Relaxed structures: R-3c LaAlO3(10-14) on Fd-3m La2Hf2O7(110)

2 cells of LaAlO3(10-14) on 1 of La2Hf2O7(110), with [20-2-1] along [1-10]; the film is strained by +0.4% and +0.4% in the plane and −0.1% along its normal. The learned potential PET-MAD placed the film on the substrate, for up to three pairs of terminations. DFT then relaxed up to 6 Å on each side of the interface, with the rest of the substrate held and the rest of the film rigid, and the same atoms of each slab alone.

The interface (28 Al, 20 Hf, 48 La and 154 O atoms), relaxed in r2SCAN+rVV10:
250
Lattice="7.5917 0 0 0 10.7363 0 0 0 53.76" pbc="T T F"
O 1.687 8.109 7.356
O 5.905 8.106 7.361
La 3.79 9.571 7.566
Hf 7.59 9.229 7.7
O 1.476 0.012 7.917
O 6.118 0.011 7.915
O 3.797 0.723 9.194
La 1.924 6.697 9.328
La 5.668 6.697 9.326
O 0 2.124 9.448
O 3.796 5.185 9.437
O 3.793 8.301 9.383
Hf 1.805 1.203 9.518
Hf 5.788 1.2 9.518
O 0.001 5.505 9.465
O 0.002 8.545 9.512
O 2.256 2.701 10.883
O 5.335 2.703 10.88
O 1.581 10.7 11.019
O 6.01 10.699 11.021
La 7.59 4.045 11.182
Hf 3.795 4.097 11.208
Hf 0 9.323 11.409
La 3.795 9.255 11.424
O 2.236 5.364 11.705
O 5.355 5.362 11.707
O 1.579 8.074 11.696
O 6.014 8.072 11.693
O 3.796 0 13.229
La 1.898 1.342 13.229
La 5.694 1.342 13.229
O 0 2.684 13.229
O 3.796 3.165 13.229
O 0 5.849 13.229
Hf 1.898 6.71 13.229
Hf 5.694 6.71 13.229
O 3.796 7.572 13.229
O 0 10.256 13.229
O 2.238 5.368 14.787
O 5.354 5.368 14.787
O 1.558 8.052 14.787
O 6.034 8.052 14.787
La 0 4.026 15.127
Hf 3.796 4.026 15.127
Hf 0 9.394 15.127
La 3.796 9.394 15.127
O 1.558 0 15.466
O 6.034 0 15.466
O 2.238 2.684 15.466
O 5.354 2.684 15.466
O 3.796 0.481 17.024
Hf 1.898 1.342 17.024
Hf 5.694 1.342 17.024
O 0 2.203 17.024
O 3.796 4.887 17.024
O 0 5.368 17.024
La 1.898 6.71 17.024
La 5.694 6.71 17.024
O 3.796 8.052 17.024
O 0 8.533 17.024
O 1.558 0 18.582
O 6.034 0 18.582
O 2.238 2.684 18.582
O 5.354 2.684 18.582
La 0 4.026 18.922
Hf 3.796 4.026 18.922
Hf 0 9.394 18.922
La 3.796 9.394 18.922
O 2.238 5.368 19.262
O 5.354 5.368 19.262
O 1.558 8.052 19.262
O 6.034 8.052 19.262
O 3.795 0.04 20.801
La 1.919 1.424 20.802
La 5.666 1.431 20.805
O 3.796 3.186 20.848
O 0 5.868 20.783
Hf 1.887 6.665 20.81
Hf 5.706 6.664 20.81
O 3.796 7.56 20.805
O 0.003 10.255 20.833
O -0.001 2.729 20.868
O 5.366 5.35 22.352
O 2.227 5.351 22.352
O 1.565 8.044 22.355
O 6.029 8.044 22.354
La 3.798 9.239 22.573
Hf 0.001 9.305 22.658
La 0 4.071 22.908
Hf 3.796 4.116 22.87
O 1.596 10.696 23.042
O 5.996 10.696 23.04
O 2.246 2.714 23.148
O 5.346 2.713 23.146
Hf 1.797 1.237 24.494
Hf 5.795 1.235 24.494
O -0.001 2.152 24.595
O 3.797 5.164 24.621
O 0.001 5.523 24.642
O 3.799 8.327 24.615
O 0.002 8.516 24.584
La 1.944 6.736 24.716
La 5.651 6.735 24.725
O 3.796 0.866 24.871
O 1.454 0.036 26.121
O 6.143 0.032 26.115
Hf 0.001 9.299 26.428
La 3.792 9.792 26.443
O 1.804 8.069 26.738
O 5.8 8.071 26.744
O 3.82 0.879 28.301
O 3.815 6.39 28.334
O 0.028 3.124 28.414
O 0.008 8.877 28.425
La 1.94 7.509 29.106
La 5.713 7.488 29.108
La 1.936 2.121 29.287
La 5.739 2.116 29.296
O 5.735 4.824 29.35
O 1.926 4.766 29.353
Al 0.033 4.62 29.477
Al 3.824 4.999 29.474
O 1.939 10.213 29.507
O 5.729 10.298 29.54
Al 3.829 10.368 29.632
Al 0.035 10.115 29.664
O 3.853 3.318 30.391
O 0.06 6.343 30.356
O 3.858 8.673 30.399
O 0.078 1.01 30.501
O 3.778 0.658 31.046
O 0.001 3.692 31.011
O 3.798 5.976 30.982
O 0.004 9.057 31.063
O 5.722 2.095 32.046
Al 0.027 7.523 32.044
Al 3.826 7.495 32.034
Al 0.03 2.182 32.08
O 1.932 2.245 32.075
Al 3.825 2.157 32.083
La 1.933 4.848 32.084
La 5.73 4.865 32.084
O 5.723 7.446 32.072
O 1.929 7.577 32.078
La 1.931 10.176 32.148
La 5.728 10.203 32.147
O 0.084 6.042 33.245
O 0.083 0.688 33.277
O 3.896 3.633 33.257
O 3.885 8.993 33.258
O 3.764 0.96 33.578
O 7.539 3.35 33.572
O 3.759 6.318 33.557
O 7.547 8.714 33.578
O 1.918 4.708 34.742
O 1.918 10.076 34.742
La 1.918 2.154 34.754
La 5.714 2.155 34.754
Al 0.023 4.837 34.754
Al 3.819 4.838 34.754
O 5.719 4.966 34.764
La 1.918 7.522 34.754
La 5.714 7.523 34.754
Al 0.023 10.205 34.754
Al 3.819 10.206 34.754
O 5.719 10.334 34.764
O 0.123 0.887 36.013
O 3.899 3.422 36.011
O 0.123 6.255 36.013
O 3.899 8.79 36.011
O 3.717 0.733 36.164
O 7.529 3.568 36.163
O 3.717 6.101 36.164
O 7.529 8.936 36.163
O 5.706 2.024 37.41
Al 0.016 2.154 37.422
Al 3.812 2.153 37.422
O 1.916 2.282 37.432
La 1.911 4.839 37.422
La 5.706 4.838 37.422
O 5.706 7.392 37.41
Al 0.016 7.522 37.422
Al 3.812 7.521 37.422
O 1.916 7.65 37.432
La 1.911 10.207 37.422
La 5.706 10.206 37.422
O 0.096 0.738 38.679
O 3.911 3.571 38.681
O 0.096 6.106 38.679
O 3.911 8.939 38.681
O 3.726 0.884 38.831
O 7.505 3.417 38.832
O 3.726 6.252 38.831
O 7.505 8.786 38.832
La 1.903 2.154 40.09
La 5.7 2.155 40.09
O 1.903 4.708 40.078
Al 0.009 4.837 40.09
Al 3.804 4.838 40.09
O 5.705 4.966 40.1
La 1.903 7.522 40.09
La 5.7 7.523 40.09
O 1.903 10.076 40.078
Al 0.009 10.205 40.09
Al 3.804 10.206 40.09
O 5.705 10.334 40.1
O 0.082 0.951 41.277
O 3.864 3.354 41.275
O 0.082 6.319 41.277
O 3.864 8.723 41.275
O 3.732 0.689 41.554
O 7.539 3.616 41.555
O 3.732 6.057 41.554
O 7.539 8.984 41.555
La 1.893 4.831 42.74
La 5.691 4.846 42.738
La 1.893 10.2 42.74
La 5.691 10.214 42.738
O 5.696 2.082 42.76
Al 0.004 2.154 42.76
O 1.9 2.224 42.773
Al 3.799 2.152 42.76
O 5.696 7.45 42.76
Al 0.004 7.523 42.76
Al 3.799 7.52 42.76
O 1.9 7.592 42.773
O 0.034 0.658 43.835
O 3.839 3.648 43.833
O 0.034 6.026 43.835
O 3.839 9.016 43.833
O 3.765 0.922 44.346
O 7.555 3.384 44.347
O 3.765 6.29 44.346
O 7.555 8.752 44.347
Al 3.797 4.624 45.343
Al 7.59 5.049 45.344
Al 3.797 9.993 45.343
Al 7.59 10.417 45.344
La 5.685 2.147 45.492
La 1.889 2.163 45.489
O 1.892 4.803 45.451
O 5.687 4.873 45.459
La 1.889 7.531 45.489
La 5.685 7.515 45.492
O 1.892 10.171 45.451
O 5.687 10.241 45.459
O 0.01 1.149 46.43
O 3.803 3.155 46.431
O 0.01 6.517 46.43
O 3.803 8.523 46.431

The strained slab of R-3c LaAlO3(10-14) alone (28 Al, 28 La and 84 O atoms), relaxed in r2SCAN+rVV10:
140
Lattice="7.5917 0 0 0 10.7363 0 0 0 32" pbc="T T F"
O 3.824 1.139 6.985
O 0.026 3.166 6.984
O 3.824 6.508 6.985
O 0.026 8.534 6.984
La 5.736 2.147 7.912
La 1.94 2.158 7.91
La 1.94 7.526 7.911
La 5.736 7.515 7.912
O 1.938 4.807 7.96
O 5.734 4.866 7.967
O 1.938 10.175 7.96
O 5.734 10.234 7.967
Al 0.036 4.623 8.07
Al 3.83 5.05 8.071
Al 0.036 9.992 8.07
Al 3.83 10.418 8.071
O 0.069 0.925 9.055
O 3.859 3.38 9.055
O 0.068 6.293 9.055
O 3.859 8.748 9.055
O 3.793 0.652 9.581
O 0.004 3.653 9.58
O 3.793 6.02 9.581
O 0.004 9.021 9.58
O 5.726 2.082 10.631
O 1.93 2.222 10.645
O 5.726 7.45 10.631
O 1.93 7.591 10.645
Al 0.03 2.154 10.654
Al 3.828 2.151 10.654
La 1.935 4.83 10.672
La 5.732 4.844 10.67
Al 0.031 7.522 10.654
Al 3.828 7.519 10.654
La 1.935 10.198 10.672
La 5.732 10.212 10.67
O 0.088 0.683 11.85
O 3.895 3.622 11.851
O 0.088 6.051 11.85
O 3.895 8.99 11.851
O 3.762 0.953 12.143
O 7.545 3.352 12.141
O 3.762 6.321 12.143
O 7.545 8.72 12.141
La 1.921 2.152 13.332
La 5.717 2.153 13.332
O 1.921 4.706 13.32
Al 0.026 4.835 13.332
Al 3.822 4.836 13.332
O 5.722 4.964 13.342
La 1.921 7.52 13.332
La 5.717 7.522 13.332
O 1.921 10.074 13.32
Al 0.026 10.203 13.332
Al 3.822 10.204 13.332
O 5.722 10.333 13.342
O 0.125 0.885 14.591
O 3.902 3.42 14.589
O 0.125 6.253 14.591
O 3.902 8.788 14.589
O 3.72 0.732 14.742
O 7.532 3.567 14.741
O 3.72 6.1 14.742
O 7.532 8.935 14.741
O 5.709 2.022 15.988
Al 0.018 2.152 16
Al 3.814 2.151 16
O 1.919 2.28 16.009
La 1.914 4.837 15.999
La 5.709 4.836 16
O 5.709 7.39 15.988
Al 0.018 7.52 16
Al 3.814 7.519 16
O 1.919 7.649 16.009
La 1.914 10.206 15.999
La 5.709 10.204 16
O 0.099 0.736 17.257
O 3.914 3.569 17.259
O 0.099 6.104 17.257
O 3.914 8.938 17.259
O 3.729 0.882 17.409
O 7.508 3.416 17.41
O 3.729 6.251 17.409
O 7.508 8.784 17.41
La 1.906 2.152 18.668
La 5.702 2.153 18.668
O 1.906 4.706 18.655
Al 0.011 4.835 18.668
Al 3.807 4.836 18.668
O 5.708 4.964 18.677
La 1.906 7.52 18.668
La 5.702 7.522 18.668
O 1.906 10.074 18.655
Al 0.011 10.203 18.668
Al 3.807 10.204 18.668
O 5.708 10.333 18.677
O 0.085 0.949 19.855
O 3.866 3.353 19.852
O 0.085 6.317 19.855
O 3.866 8.721 19.852
O 3.735 0.687 20.132
O 7.541 3.614 20.133
O 3.735 6.055 20.132
O 7.541 8.982 20.133
Al 3.801 2.15 21.338
O 5.699 2.08 21.337
Al 0.007 2.153 21.338
La 1.896 4.83 21.318
La 5.693 4.845 21.316
O 5.699 7.448 21.337
Al 0.007 7.521 21.338
Al 3.801 7.518 21.338
La 1.896 10.198 21.318
La 5.693 10.213 21.316
O 1.903 2.222 21.351
O 1.903 7.59 21.351
O 0.036 0.656 22.413
O 3.841 3.646 22.411
O 0.036 6.024 22.413
O 3.841 9.014 22.411
O 3.768 0.921 22.924
O 7.558 3.382 22.925
O 3.768 6.289 22.924
O 7.558 8.751 22.925
Al 3.8 4.623 23.921
Al 0.002 5.048 23.922
Al 3.8 9.991 23.921
Al 0.002 10.416 23.922
O 1.894 4.801 24.029
O 5.69 4.871 24.037
O 1.894 10.17 24.029
O 5.69 10.239 24.037
La 5.687 2.145 24.07
La 1.891 2.161 24.067
La 1.891 7.529 24.067
La 5.687 7.513 24.07
O 0.013 1.147 25.008
O 3.806 3.153 25.009
O 0.013 6.515 25.008
O 3.806 8.521 25.009

The strained slab of R-3c LaAlO3(10-14) alone (28 Al, 28 La and 84 O atoms), relaxed in r2SCAN+rVV10:
140
Lattice="7.5917 0 0 0 10.7363 0 0 0 32" pbc="T T F"
O 0.031 3.778 6.96
O 3.807 3.791 7.009
O 0.031 9.146 6.96
O 3.807 9.159 7.01
O 5.721 0.128 7.94
O 1.912 0.242 7.883
La 1.915 2.796 7.933
La 5.72 2.813 7.896
O 5.721 5.497 7.939
O 1.912 5.61 7.883
La 1.915 8.164 7.934
La 5.72 8.181 7.895
Al 0.037 5.256 8.049
Al 0.037 10.624 8.049
Al 3.801 5.277 8.072
Al 3.801 10.645 8.072
O 3.854 1.502 9.118
O 3.854 6.87 9.118
O 7.574 1.444 9.192
O 7.574 6.813 9.192
O 0.105 4.172 9.473
O 3.737 4.238 9.547
O 0.106 9.54 9.473
O 3.736 9.607 9.547
La 5.732 0.088 10.648
O 5.711 2.828 10.621
La 5.732 5.457 10.649
O 5.711 8.197 10.621
La 1.905 0.092 10.694
O 1.92 2.62 10.669
Al 3.815 2.74 10.653
Al 0.021 2.755 10.653
La 1.905 5.46 10.694
O 1.92 7.988 10.669
Al 0.021 8.123 10.653
Al 3.815 8.108 10.653
O 3.908 1.293 11.878
O 3.908 6.661 11.878
O 7.516 1.407 11.986
O 0.091 4.084 12.009
O 7.516 6.775 11.986
O 0.091 9.452 12.009
O 3.743 3.963 12.124
O 3.743 9.331 12.124
Al 0.017 0.064 13.331
Al 3.813 0.063 13.331
O 1.912 0.193 13.319
La 1.912 2.747 13.331
La 5.708 2.745 13.331
O 5.713 5.303 13.341
Al 0.017 5.432 13.331
Al 3.813 5.431 13.331
O 1.912 5.561 13.319
La 1.912 8.115 13.331
La 5.708 8.114 13.331
O 5.713 10.671 13.341
O 3.893 1.479 14.588
O 0.117 4.014 14.59
O 3.893 6.847 14.588
O 0.117 9.382 14.59
O 7.523 1.332 14.74
O 3.711 4.167 14.742
O 7.523 6.7 14.74
O 3.711 9.535 14.742
La 1.905 0.061 15.999
La 5.7 0.063 15.999
O 1.91 2.618 16.009
Al 0.01 2.747 15.999
Al 3.806 2.748 15.999
O 5.7 2.877 15.987
La 1.905 5.43 15.999
La 5.7 5.431 15.999
O 1.91 7.987 16.009
Al 0.01 8.115 15.999
Al 3.806 8.116 15.999
O 5.7 8.245 15.987
O 3.905 1.33 17.258
O 0.09 4.163 17.256
O 3.905 6.698 17.258
O 0.09 9.531 17.256
O 7.499 1.483 17.409
O 3.72 4.016 17.408
O 7.499 6.851 17.409
O 3.72 9.384 17.408
Al 0.003 0.064 18.667
Al 3.798 0.063 18.667
O 1.897 0.193 18.655
La 1.897 2.747 18.667
La 5.694 2.745 18.667
O 5.699 5.303 18.677
Al 0.003 5.432 18.667
Al 3.798 5.431 18.667
O 1.897 5.561 18.655
La 1.897 8.115 18.667
La 5.694 8.114 18.667
O 5.699 10.671 18.677
O 0.087 3.968 19.87
O 0.087 9.336 19.87
O 3.876 1.415 19.993
O 3.714 4.092 19.986
O 3.876 6.783 19.993
O 3.714 9.46 19.986
O 7.513 1.301 20.107
O 7.513 6.669 20.107
La 1.91 0.09 21.294
La 5.668 0.093 21.337
O 1.896 2.628 21.328
Al 0.002 2.741 21.337
Al 3.792 2.754 21.335
O 5.694 2.831 21.348
La 1.91 5.458 21.294
La 5.668 5.461 21.337
O 1.896 7.996 21.328
Al 0.002 8.11 21.337
Al 3.792 8.122 21.335
O 5.694 8.199 21.348
O 0.07 4.239 22.445
O 0.07 9.607 22.445
O 3.719 4.167 22.521
O 3.719 9.535 22.521
O 3.841 1.44 22.778
O 3.841 6.808 22.778
O 7.547 1.505 22.865
O 7.547 6.873 22.865
Al 0.012 5.287 23.919
Al 3.781 5.266 23.944
Al 3.781 10.634 23.944
Al 0.012 10.655 23.919
La 1.899 2.812 24.038
La 1.899 8.181 24.038
O 5.683 0.127 24.061
O 1.905 0.249 24.108
La 5.687 2.837 24.074
O 5.683 5.495 24.061
O 1.905 5.617 24.108
La 5.687 8.205 24.074
O 0.011 3.79 24.985
O 3.78 3.772 25.036
O 3.78 9.14 25.036
O 0.011 9.158 24.985

The interface (28 Al, 20 Hf, 48 La and 154 O atoms), relaxed in r2SCAN+rVV10:
250
Lattice="7.5917 0 0 0 10.7363 0 0 0 53.76" pbc="T T F"
O 1.687 8.109 7.344
O 5.905 8.106 7.349
La 3.79 9.571 7.554
Hf 7.59 9.229 7.688
O 1.476 0.012 7.905
O 6.118 0.011 7.904
O 3.797 0.723 9.183
La 1.924 6.697 9.316
La 5.668 6.697 9.315
O 0 2.124 9.436
O 3.796 5.185 9.425
O 3.793 8.301 9.371
Hf 1.805 1.203 9.506
Hf 5.788 1.2 9.506
O 0.001 5.505 9.453
O 0.002 8.545 9.5
O 2.256 2.701 10.871
O 5.335 2.703 10.868
O 1.581 10.7 11.007
O 6.01 10.699 11.01
La 7.59 4.045 11.171
Hf 3.795 4.097 11.196
Hf 0 9.323 11.398
La 3.795 9.255 11.412
O 2.236 5.364 11.693
O 5.355 5.362 11.695
O 1.579 8.074 11.684
O 6.014 8.072 11.681
O 3.796 0 13.217
La 1.898 1.342 13.217
La 5.694 1.342 13.217
O 0 2.684 13.217
O 3.796 3.165 13.217
O 0 5.849 13.217
Hf 1.898 6.71 13.217
Hf 5.694 6.71 13.217
O 3.796 7.572 13.217
O 0 10.256 13.217
O 2.238 5.368 14.775
O 5.354 5.368 14.775
O 1.558 8.052 14.775
O 6.034 8.052 14.775
La 0 4.026 15.115
Hf 3.796 4.026 15.115
Hf 0 9.394 15.115
La 3.796 9.394 15.115
O 1.558 0 15.455
O 6.034 0 15.455
O 2.238 2.684 15.455
O 5.354 2.684 15.455
O 3.796 0.481 17.013
Hf 1.898 1.342 17.013
Hf 5.694 1.342 17.013
O 0 2.203 17.013
O 3.796 4.887 17.013
O 0 5.368 17.013
La 1.898 6.71 17.013
La 5.694 6.71 17.013
O 3.796 8.052 17.013
O 0 8.533 17.013
O 1.558 0 18.571
O 6.034 0 18.571
O 2.238 2.684 18.571
O 5.354 2.684 18.571
La 0 4.026 18.911
Hf 3.796 4.026 18.911
Hf 0 9.394 18.911
La 3.796 9.394 18.911
O 2.238 5.368 19.251
O 5.354 5.368 19.251
O 1.558 8.052 19.251
O 6.034 8.052 19.251
O 3.795 0.04 20.789
La 1.918 1.422 20.789
La 5.665 1.432 20.793
O 3.798 3.186 20.836
O 0.001 5.867 20.771
Hf 1.887 6.664 20.799
Hf 5.707 6.664 20.799
O 3.797 7.559 20.793
O 0.004 10.255 20.821
O -0.001 2.728 20.856
O 2.228 5.352 22.342
O 5.366 5.35 22.341
O 1.566 8.044 22.342
O 6.029 8.044 22.341
La 3.798 9.239 22.561
Hf 0.002 9.304 22.645
La 0.002 4.069 22.897
Hf 3.797 4.115 22.858
O 1.597 10.696 23.028
O 5.998 10.695 23.028
O 2.247 2.714 23.134
O 5.347 2.713 23.134
Hf 1.799 1.235 24.481
Hf 5.797 1.235 24.482
O 0.002 2.151 24.583
O 3.797 5.161 24.61
O 0.003 5.519 24.632
O 3.799 8.324 24.603
O 0.002 8.509 24.57
La 1.945 6.733 24.709
La 5.651 6.731 24.71
O 3.798 0.863 24.857
O 1.454 0.027 26.099
O 6.142 0.029 26.102
Hf 0.002 9.296 26.411
La 3.798 9.788 26.429
O 1.803 8.069 26.733
O 5.796 8.064 26.731
O 3.784 0.888 28.282
O 3.789 6.41 28.317
O 7.575 3.103 28.399
O 0.006 8.875 28.407
La 1.885 7.489 29.101
La 5.663 7.516 29.101
La 1.862 2.118 29.302
La 5.66 2.122 29.289
O 1.865 4.835 29.317
O 5.673 4.756 29.322
Al 7.568 4.611 29.453
Al 3.779 5.009 29.451
O 5.661 10.199 29.485
O 1.872 10.312 29.524
Al 7.567 10.114 29.645
Al 3.774 10.374 29.613
O 3.74 3.344 30.416
O 7.533 6.323 30.377
O 3.731 8.697 30.43
O 7.508 0.99 30.527
O 3.816 5.993 30.942
O 3.843 0.684 30.999
O 0.022 3.676 30.971
O 0.019 9.04 31.02
O 1.881 2.075 32.038
Al 3.777 7.477 32.029
Al 7.577 7.541 32.042
Al 3.779 2.141 32.082
Al 7.573 2.2 32.076
O 5.671 2.269 32.077
La 1.876 4.863 32.08
La 5.674 4.853 32.078
O 1.878 7.427 32.072
O 5.674 7.594 32.077
La 1.881 10.197 32.141
La 5.673 10.175 32.142
O 7.511 0.758 33.35
O 3.693 3.558 33.332
O 7.509 6.112 33.319
O 3.708 8.923 33.328
O 3.851 0.882 33.495
O 0.082 3.428 33.489
O 3.856 6.241 33.473
O 0.07 8.791 33.497
O 5.678 4.707 34.739
O 5.678 10.075 34.739
La 1.883 2.154 34.751
La 5.678 2.153 34.751
Al 3.783 4.836 34.751
Al 7.579 4.837 34.751
O 1.888 4.966 34.761
La 1.883 7.523 34.751
La 5.678 7.521 34.751
Al 3.783 10.204 34.751
Al 7.579 10.205 34.751
O 1.888 10.334 34.761
O 3.883 0.886 36.01
O 0.067 3.421 36.008
O 3.883 6.255 36.01
O 0.067 8.789 36.008
O 7.477 0.733 36.162
O 3.698 3.568 36.16
O 7.477 6.101 36.162
O 3.698 8.936 36.16
O 1.875 2.023 37.407
Al 3.776 2.153 37.419
Al 7.572 2.152 37.419
O 5.677 2.281 37.429
La 1.875 4.837 37.419
La 5.671 4.839 37.419
O 1.875 7.391 37.407
Al 3.776 7.521 37.419
Al 7.572 7.52 37.419
O 5.677 7.65 37.429
La 1.875 10.205 37.419
La 5.671 10.207 37.419
O 3.856 0.737 38.676
O 0.08 3.57 38.678
O 3.856 6.105 38.676
O 0.08 8.938 38.678
O 7.487 0.884 38.828
O 3.674 3.417 38.83
O 7.487 6.252 38.828
O 3.674 8.785 38.83
La 1.868 2.154 40.087
La 5.664 2.153 40.087
O 5.663 4.707 40.075
Al 3.769 4.836 40.087
Al 7.565 4.837 40.087
O 1.874 4.966 40.097
La 1.868 7.523 40.087
La 5.664 7.521 40.087
O 5.663 10.075 40.075
Al 3.769 10.204 40.087
Al 7.565 10.205 40.087
O 1.874 10.334 40.097
O 7.48 0.868 41.354
O 3.699 3.434 41.353
O 7.48 6.237 41.354
O 3.699 8.802 41.353
O 3.854 0.765 41.473
O 0.045 3.539 41.471
O 3.854 6.133 41.473
O 0.045 8.907 41.471
La 1.867 4.841 42.739
La 5.663 4.835 42.741
La 1.867 10.209 42.739
La 5.663 10.204 42.741
O 1.875 2.059 42.756
Al 7.567 2.136 42.757
Al 3.773 2.168 42.758
O 5.673 2.244 42.772
O 1.875 7.427 42.756
Al 3.773 7.537 42.758
Al 7.567 7.504 42.757
O 5.673 7.612 42.772
O 7.522 0.676 43.87
O 3.717 3.628 43.871
O 7.522 6.044 43.87
O 3.717 8.996 43.871
O 3.822 0.897 44.312
O 0.034 3.408 44.312
O 3.822 6.265 44.312
O 0.034 8.776 44.312
Al 3.774 4.615 45.361
Al 7.573 5.058 45.361
Al 3.774 9.983 45.361
Al 7.573 10.426 45.361
La 1.888 2.143 45.486
La 5.685 2.164 45.484
O 5.68 4.785 45.471
O 1.885 4.887 45.482
La 1.888 7.511 45.486
La 5.685 7.532 45.484
O 5.68 10.153 45.471
O 1.885 10.255 45.482
O 7.556 1.165 46.444
O 3.762 3.136 46.444
O 7.556 6.533 46.444
O 3.762 8.504 46.444

The strained slab of R-3c LaAlO3(10-14) alone (28 Al, 28 La and 84 O atoms), relaxed in r2SCAN+rVV10:
140
Lattice="7.5917 0 0 0 10.7363 0 0 0 32" pbc="T T F"
O 3.787 1.152 6.969
O 7.585 3.144 6.969
O 3.787 6.52 6.968
O 7.585 8.513 6.969
La 1.871 2.142 7.916
La 5.667 2.155 7.913
O 5.67 4.794 7.936
O 1.874 4.871 7.946
La 1.871 7.51 7.916
La 5.667 7.523 7.913
O 1.874 10.24 7.946
O 5.67 10.162 7.937
Al 3.78 5.054 8.05
Al 3.78 10.422 8.05
Al 7.573 4.611 8.05
Al 7.573 9.979 8.05
O 7.529 0.898 9.086
O 3.74 3.399 9.085
O 7.529 6.266 9.086
O 3.74 8.767 9.085
O 3.83 0.667 9.54
O 0.024 3.63 9.54
O 3.83 6.035 9.54
O 0.025 8.998 9.54
O 1.883 2.059 10.63
O 5.679 2.236 10.647
O 1.883 7.427 10.63
O 5.679 7.605 10.647
Al 3.782 2.128 10.654
Al 7.579 2.169 10.654
La 1.883 4.836 10.668
La 5.678 4.83 10.67
Al 3.782 7.496 10.654
Al 7.579 7.537 10.654
La 1.883 10.204 10.668
La 5.678 10.198 10.67
O 7.511 0.759 11.934
O 3.703 3.537 11.931
O 7.511 6.128 11.934
O 3.703 8.906 11.931
O 3.859 0.865 12.058
O 0.08 3.433 12.058
O 3.859 6.233 12.058
O 0.08 8.801 12.058
La 1.886 2.149 13.332
La 5.681 2.148 13.332
O 5.681 4.702 13.32
Al 3.786 4.831 13.332
Al 7.582 4.832 13.332
O 1.891 4.96 13.342
La 1.886 7.518 13.332
La 5.681 7.516 13.332
O 5.681 10.07 13.32
Al 3.786 10.199 13.332
Al 7.582 10.2 13.332
O 1.891 10.329 13.342
O 3.886 0.881 14.591
O 0.071 3.416 14.589
O 3.886 6.249 14.591
O 0.071 8.784 14.589
O 7.48 0.728 14.743
O 3.701 3.563 14.741
O 7.48 6.096 14.743
O 3.701 8.931 14.741
O 1.878 2.018 15.988
Al 3.779 2.148 16
Al 7.575 2.147 16
O 5.68 2.276 16.01
La 1.878 4.832 16
La 5.674 4.833 16
O 1.878 7.386 15.988
Al 3.779 7.516 16
Al 7.575 7.515 16
O 5.68 7.644 16.01
La 1.878 10.2 16
La 5.674 10.201 16
O 3.859 0.732 17.257
O 0.083 3.565 17.259
O 3.859 6.1 17.257
O 0.083 8.933 17.259
O 7.49 0.878 17.409
O 3.677 3.412 17.41
O 7.49 6.247 17.409
O 3.677 8.78 17.41
La 1.871 2.149 18.668
La 5.667 2.148 18.668
O 5.667 4.702 18.656
Al 3.772 4.831 18.668
Al 7.568 4.832 18.668
O 1.877 4.96 18.678
La 1.871 7.518 18.668
La 5.667 7.516 18.668
O 5.667 10.07 18.656
Al 3.772 10.199 18.668
Al 7.568 10.2 18.668
O 1.877 10.329 18.678
O 7.483 0.863 19.935
O 3.702 3.429 19.934
O 7.483 6.231 19.935
O 3.702 8.797 19.934
O 3.857 0.759 20.054
O 0.048 3.534 20.052
O 3.857 6.128 20.054
O 0.048 8.902 20.052
O 1.879 2.054 21.337
Al 7.57 2.131 21.338
Al 3.776 2.163 21.338
La 1.871 4.836 21.32
La 5.666 4.83 21.322
O 1.879 7.422 21.337
Al 3.776 7.532 21.338
Al 7.57 7.499 21.338
La 1.871 10.204 21.32
La 5.666 10.199 21.322
O 5.676 2.239 21.353
O 5.676 7.607 21.353
O 7.525 0.67 22.451
O 3.72 3.623 22.452
O 7.525 6.039 22.451
O 3.72 8.991 22.452
O 3.825 0.892 22.893
O 0.037 3.403 22.893
O 3.825 6.26 22.893
O 0.037 8.771 22.893
Al 3.777 4.61 23.942
Al 7.576 5.053 23.942
Al 3.777 9.978 23.942
Al 7.576 10.421 23.942
La 1.891 2.138 24.067
La 5.688 2.159 24.065
O 5.684 4.78 24.052
O 1.889 4.882 24.063
La 1.891 7.506 24.067
La 5.688 7.527 24.065
O 5.684 10.148 24.052
O 1.889 10.25 24.063
O 7.559 1.16 25.025
O 3.765 3.131 25.025
O 7.559 6.528 25.025
O 3.765 8.499 25.025
